Computed properties of Ba2Sr2SbBiO (I4mm)

Ba2Sr2SbBiO was derived from Ba4SbBiO (I4mm; itself a constructed crystal) by making a 1 + 1 superlattice of Ba and Sr (110) planes (on the ordered crystal's own axes).

How was it computed?
HSE06: hybrid DFT (VASP), gave the structure
r2SCAN: meta-GGA DFT (VASP), relaxed for itself
MACE-MPA-0: machine-learned potential, relaxed for itself

Computing times, on virtual CPUs of a shared Intel Xeon server
Method | k-points | One run
HSE06 (VASP) | 3×3×3 | 5 min on 8 CPUs
r2SCAN (VASP) | 5×5×5 | 3.3 min on 2 CPUs
r2SCAN+D4 (VASP) | 5×5×5 | 5.5 min on 1 CPU
DSH (VASP) | 3×3×3 | 3.8 min on 6 CPUs
MACE-MPA-0 | n/a | under 1 s on 1 CPU
One run is the wall time to compute the 7-atom cell from scratch, at fixed geometry with those k-points, plus any analysis of its bands, orbitals and charges, which differs between methods. One run of DSH (VASP) leaves out the run for its permittivity. Semilocal runs correct the energies, forces and stresses of HSE06 (VASP) for a coarse k-mesh, and a single run's time leaves them out.

Spin-orbit coupling is left out of the properties listed below, though the crystal holds Bi and Sb. The HSE06 k-mesh is coarse, which can put its gap about 0.05 eV off.

Where are the atoms?
The crystal is tetragonal (I4mm). Its primitive cell in JSON:
{"lattice_angstrom": [[1.3355, -3.3865, -3.6403], [1.3355, -3.3865, 3.6403], [-7.2261, -6.7627, 0.0]], "species": ["O", "Sb", "Sr", "Sr", "Ba", "Ba", "Bi"], "fractional": [[0.1346, 0.1346, 0.7309], [0.527, 0.527, 0.9461], [0.9999, 0.9999, 0.0003], [0.3527, 0.3527, 0.2946], [0.1612, 0.6612, 0.6775], [0.6612, 0.1612, 0.6775], [0.8073, 0.8073, 0.3853]]}

What does the calculation predict?
Method | Band gap (eV) | Formation energy (eV/atom) | Volume per atom (Å³) | Bulk modulus (GPa)
HSE06 | 1.14 | −1.591 | 34.84 | n/a
r2SCAN | 0.95 | −1.700 | 34.99 | n/a
MACE-MPA-0 | n/a | −1.465 | 35.64 | 32

In HSE06 the gap is indirect; the valence edge is mainly Bi p and Sb p. PBEsol in the program VASP disagrees on the band gap, giving 0.53 eV. All-electron WC in the program FLEUR disagrees on the band gap, giving 0.55 eV.

What is known of its stability?
At 0 K, MACE-MPA-0 finds no imaginary vibration in a supercell of 28 atoms.